Relaxed structures: P63/mmc Tl(10-10) on R-3m CdCl2(0001)

2 cells of Tl(10-10) on 3 of CdCl2(0001), with [1-213] along [10-10]; the film is strained by +4.1% and −5.0% in the plane and +1.3% along its normal. The learned potential PET-MAD placed the film on the substrate, for up to three pairs of terminations. DFT then relaxed up to 6 Å on each side of the interface, with the rest of the substrate held and the rest of the film rigid, and the same atoms of each slab alone.

The interface (Cd12Cl24Tl16), relaxed in r2SCAN+rVV10:
52
Lattice="0 6.6513 0 -5.7602 -3.3256 0 0 0 48" pbc="T T F"
Cl -3.843 -2.219 7.257
Cl -1.923 1.106 7.257
Cl -0.003 4.432 7.257
Cd -3.842 -0.001 8.701
Cd -0.002 -0.001 8.701
Cd -1.922 3.325 8.701
Cl -1.923 -1.109 10.136
Cl -3.843 2.217 10.136
Cl -0.003 2.217 10.136
Cl -3.84 0 13.098
Cl 0 0 13.098
Cl -1.92 3.326 13.098
Cd -1.92 -1.109 14.537
Cd -3.84 2.217 14.537
Cd 0 2.217 14.537
Cl -3.84 -2.217 15.977
Cl -1.92 1.109 15.977
Cl 0 4.434 15.977
Cl -1.92 -1.109 18.89
Cl -3.84 2.217 18.89
Cl 0 2.217 18.89
Cd -3.84 -2.217 20.329
Cd -1.92 1.109 20.329
Cd 0 4.434 20.329
Cl -3.84 0 21.769
Cl 0 0 21.769
Cl -1.92 3.326 21.769
Cl -1.913 1.105 24.698
Cl -3.841 4.421 24.696
Cl -0.008 4.433 24.693
Cd -3.834 -0.015 26.102
Cd -1.917 3.33 26.126
Cd -0.011 6.643 26.127
Cl -5.751 -1.104 27.572
Cl -3.845 2.197 27.555
Cl -1.922 5.536 27.603
Tl -1.942 1.914 30.648
Tl -4.803 3.624 30.659
Tl -4.735 0.231 31.472
Tl -1.84 5.205 31.455
Tl -0.588 1.148 33.558
Tl -3.463 2.814 33.558
Tl -3.393 -0.557 34.602
Tl -0.514 4.434 34.617
Tl -5.063 -2.917 36.51
Tl -2.183 2.071 36.51
Tl -5.054 0.407 37.655
Tl -2.174 5.395 37.655
Tl -0.735 1.237 39.597
Tl -3.615 2.899 39.597
Tl -3.613 -0.425 40.71
Tl -0.733 4.563 40.71

The strained slab of P63/mmc Tl(10-10) alone (Tl16), relaxed in r2SCAN+rVV10:
16
Lattice="0 6.6513 0 -5.7602 -3.3256 0 0 0 24" pbc="T T F"
Tl -1.918 1.906 7.038
Tl -4.79 3.585 7.04
Tl -4.715 0.203 7.945
Tl -1.83 5.186 7.933
Tl -0.579 1.12 9.958
Tl -3.451 2.795 9.959
Tl -3.386 -0.582 11.045
Tl -0.504 4.408 11.048
Tl -2.152 2.029 12.921
Tl -5.032 3.692 12.921
Tl -5.023 0.364 14.066
Tl -2.143 5.353 14.066
Tl -0.704 1.194 16.008
Tl -3.584 2.857 16.008
Tl -3.583 -0.468 17.121
Tl -0.703 4.521 17.121
